Relaxed structures: Fm-3m NaCl(100) on Cmcm La3TaO7(100)

4 cells of NaCl(100) on 1 of La3TaO7(100), with [01-1] along [010]; the film is strained by −1.3% and −4.1% in the plane and +1.2% along its normal. The learned potential PET-MAD placed the film on the substrate, for up to three pairs of terminations. DFT then relaxed up to 6 Å on each side of the interface, with the rest of the substrate held and the rest of the film rigid, and the same atoms of each slab alone.

The interface (28 Cl, 24 La, 28 Na, 56 O and 8 Ta atoms), relaxed in r2SCAN+rVV10:
144
Lattice="7.5291 0 0 0 7.7489 0 0 0 56" pbc="T T F"
La 6.269 1.939 7.49
La 1.255 5.812 7.487
O 4.249 1.937 8.088
O 3.27 5.81 8.09
O 1.351 0.164 8.385
O 1.344 3.712 8.381
O 6.177 4.042 8.386
O 6.182 7.585 8.379
La 3.759 3.874 9.468
La 3.766 7.748 9.464
Ta 0.001 0.001 9.84
O 7.055 1.938 9.825
Ta 7.528 3.874 9.84
O 0.473 5.813 9.818
O 3.924 1.936 11.028
O 3.607 5.812 11.03
O 1.399 0.277 11.166
O 1.405 3.6 11.161
O 6.13 4.15 11.167
O 6.126 7.472 11.161
La 5.926 1.936 12.248
La 1.604 5.811 12.25
La 2.258 1.937 12.738
La 5.271 5.812 12.738
O 0.193 1.937 13.821
O 7.337 5.812 13.821
O 5.162 0.267 13.88
O 5.162 3.608 13.88
O 2.367 4.141 13.88
O 2.367 7.482 13.88
La 0 0 15.271
Ta 3.765 0 15.271
O 3.276 1.937 15.271
La 0 3.875 15.271
Ta 3.765 3.875 15.271
O 4.253 5.812 15.271
O 5.162 0.267 16.662
O 0.193 1.937 16.721
O 5.162 3.608 16.662
O 2.367 4.141 16.662
O 7.337 5.812 16.721
O 2.367 7.482 16.662
La 2.258 1.937 17.804
La 5.271 5.812 17.804
La 6.022 1.937 18.323
La 1.507 5.812 18.323
O 3.957 1.937 19.406
O 3.572 5.812 19.406
O 1.397 0.267 19.465
O 1.397 3.608 19.465
O 6.132 4.141 19.465
O 6.132 7.482 19.465
Ta 0 0 20.856
La 3.765 0 20.856
O 7.041 1.937 20.856
Ta 0 3.875 20.856
La 3.765 3.875 20.856
O 0.488 5.812 20.856
O 1.397 0.267 22.247
O 1.397 3.608 22.247
O 6.132 4.141 22.247
O 6.132 7.482 22.247
O 3.957 1.937 22.306
O 3.572 5.812 22.306
La 6.022 1.937 23.39
La 1.507 5.812 23.39
La 2.239 1.939 23.903
La 5.289 5.812 23.904
O 5.104 0.29 24.982
O 0.187 1.947 25.045
O 2.44 4.168 24.97
O 7.344 5.821 25.045
O 5.208 3.62 25.064
O 2.33 7.493 25.057
Ta 3.771 0.024 26.407
O 3.293 1.964 26.419
Ta 3.757 3.899 26.407
O 4.239 5.838 26.424
La 0.058 0.003 26.51
La 7.463 3.877 26.512
O 5.178 0.235 27.772
O 5.145 3.709 27.826
O 2.339 4.108 27.758
O 2.374 7.585 27.816
O 0.308 1.958 27.983
O 7.217 5.834 27.983
La 2.271 1.985 28.815
La 5.259 5.86 28.823
Na 5.968 1.978 29.155
Na 1.563 5.853 29.156
Cl 2.087 3.988 31.144
Cl 5.542 0.104 31.158
Cl 1.993 0.223 31.251
Cl 5.631 4.1 31.253
Na 3.919 2.123 31.934
Na 3.699 5.999 31.946
Na 1.859 0.296 34.375
Na 5.781 0.263 34.421
Cl 0.042 2.218 34.435
Na 1.862 4.137 34.437
Na 5.784 4.17 34.362
Cl 0.072 6.092 34.435
Cl 3.828 2.219 34.488
Cl 3.814 6.093 34.495
Cl 1.939 0.285 37.256
Cl 5.704 0.285 37.256
Na 0.057 2.223 37.256
Na 3.821 2.223 37.256
Cl 1.939 4.16 37.256
Cl 5.704 4.16 37.256
Na 0.057 6.097 37.256
Na 3.821 6.097 37.256
Na 1.939 0.285 40.066
Na 5.704 0.285 40.066
Cl 0.057 2.223 40.066
Cl 3.821 2.223 40.066
Na 1.939 4.16 40.066
Na 5.704 4.16 40.066
Cl 0.057 6.097 40.066
Cl 3.821 6.097 40.066
Cl 1.939 0.285 42.877
Cl 5.704 0.285 42.877
Na 0.057 2.223 42.877
Na 3.821 2.223 42.877
Cl 1.939 4.16 42.877
Cl 5.704 4.16 42.877
Na 0.057 6.097 42.877
Na 3.821 6.097 42.877
Na 1.949 0.289 45.703
Na 5.714 0.289 45.703
Cl 0.062 2.223 45.672
Cl 3.827 2.223 45.672
Na 1.949 4.163 45.703
Na 5.714 4.163 45.703
Cl 0.062 6.097 45.672
Cl 3.827 6.097 45.672
Na 0.06 2.222 48.437
Na 3.825 2.222 48.437
Na 0.06 6.096 48.437
Na 3.825 6.096 48.437
Cl 1.943 0.283 48.554
Cl 5.707 0.283 48.554
Cl 1.943 4.158 48.554
Cl 5.707 4.158 48.554

The strained slab of Fm-3m NaCl(100) alone (28 Cl and 28 Na atoms), relaxed in r2SCAN+rVV10:
56
Lattice="7.5291 0 0 0 7.7489 0 0 0 30.24" pbc="T T F"
Cl 1.954 0.573 6.637
Cl 5.719 0.575 6.64
Cl 1.955 4.448 6.639
Cl 5.719 4.449 6.64
Na 0.072 2.512 6.758
Na 3.835 2.511 6.76
Na 0.072 6.385 6.76
Na 3.836 6.385 6.758
Na 1.953 0.575 9.466
Na 5.718 0.575 9.476
Cl 0.073 2.512 9.51
Cl 3.838 2.511 9.513
Na 1.953 4.449 9.477
Na 5.717 4.449 9.475
Cl 0.072 6.386 9.513
Cl 3.836 6.387 9.512
Cl 1.949 0.577 12.306
Cl 5.714 0.577 12.306
Na 0.067 2.514 12.306
Na 3.831 2.514 12.306
Cl 1.949 4.452 12.306
Cl 5.714 4.452 12.306
Na 0.067 6.389 12.306
Na 3.831 6.389 12.306
Na 1.949 0.577 15.116
Na 5.714 0.577 15.116
Cl 0.067 2.514 15.116
Cl 3.831 2.514 15.116
Na 1.949 4.452 15.116
Na 5.714 4.452 15.116
Cl 0.067 6.389 15.116
Cl 3.831 6.389 15.116
Cl 1.949 0.577 17.926
Cl 5.714 0.577 17.926
Na 0.067 2.514 17.926
Na 3.831 2.514 17.926
Cl 1.949 4.452 17.926
Cl 5.714 4.452 17.926
Na 0.067 6.389 17.926
Na 3.831 6.389 17.926
Cl 0.072 2.515 20.722
Cl 3.837 2.515 20.722
Cl 0.072 6.389 20.722
Cl 3.837 6.389 20.722
Na 1.959 0.581 20.753
Na 5.724 0.581 20.753
Na 1.959 4.455 20.753
Na 5.724 4.455 20.753
Na 0.07 2.513 23.486
Na 3.835 2.513 23.486
Na 0.07 6.388 23.486
Na 3.835 6.388 23.486
Cl 1.953 0.575 23.603
Cl 5.717 0.575 23.603
Cl 1.953 4.45 23.603
Cl 5.717 4.45 23.603
